Relaxed crystal structures

LaNiC2 (Amm2), relaxed in PBEsol:
{"group": "Amm2", "cell": {"a": 3.951, "b": 4.526, "c": 6.033}, "sites": [["La", "2a", 0, 0, 0], ["Ni", "2b", 0.5, 0, 0.3892], ["C", "4e", 0.5, 0.1508, 0.6996]]}

AcNiC2 (Amm2), relaxed in r2SCAN:
{"group": "Amm2", "cell": {"a": 4.229, "b": 4.566, "c": 6.225}, "sites": [["Ac", "2a", 0, 0, 0], ["Ni", "2b", 0.5, 0, 0.3867], ["C", "4e", 0.5, 0.148, 0.6958]]}

AcNiC2 (Amm2), relaxed in PBEsol:
{"group": "Amm2", "cell": {"a": 4.175, "b": 4.548, "c": 6.127}, "sites": [["Ac", "2a", 0, 0, 0], ["Ni", "2b", 0.5, 0, 0.3872], ["C", "4e", 0.5, 0.1496, 0.6974]]}

AcNiC2 (Cc), relaxed in r2SCAN:
{"group": "Cc", "cell": {"a": 5.656, "b": 5.677, "c": 7.65, "beta": 103.9}, "sites": [["Ac", "4a", 0, 0.9146, 0], ["Ni", "4a", 0.5583, 0.9222, 0.1954], ["C", "4a", 0.4824, 0.0787, 0.4238], ["C", "4a", 0.3368, 0.1769, 0.2757]]}

AcNiC2 (P41), relaxed in r2SCAN:
{"group": "P4_1", "cell": {"a": 4.005, "c": 14.863}, "sites": [["Ac", "4a", 0.8363, 0.8309, 0], ["Ni", "4a", 0.3466, 0.3351, 0.0978], ["C", "4a", 0.6544, 0.3358, 0.212], ["C", "4a", 0.8502, 0.3319, 0.138]]}

AcNiC2 (Pmc21), relaxed in r2SCAN:
{"group": "Pmc2_1", "cell": {"a": 4.249, "b": 3.853, "c": 7.34}, "sites": [["Ac", "2a", 0, 0.8362, 0], ["Ni", "2b", 0.5, 0.3596, 0.1926], ["C", "2b", 0.5, 0.8664, 0.2746], ["C", "2b", 0.5, 0.6603, 0.4232]]}

AcNiC2 (P4/nmm), relaxed in r2SCAN:
{"group": "P4/nmm", "origin": 2, "cell": {"a": 3.983, "c": 7.289}, "sites": [["Ac", "2c", 0.25, 0.25, 0.6932], ["Ni", "2a", 0.75, 0.25, 0], ["C", "2c", 0.25, 0.25, 0.128], ["C", "2c", 0.25, 0.25, 0.315]]}
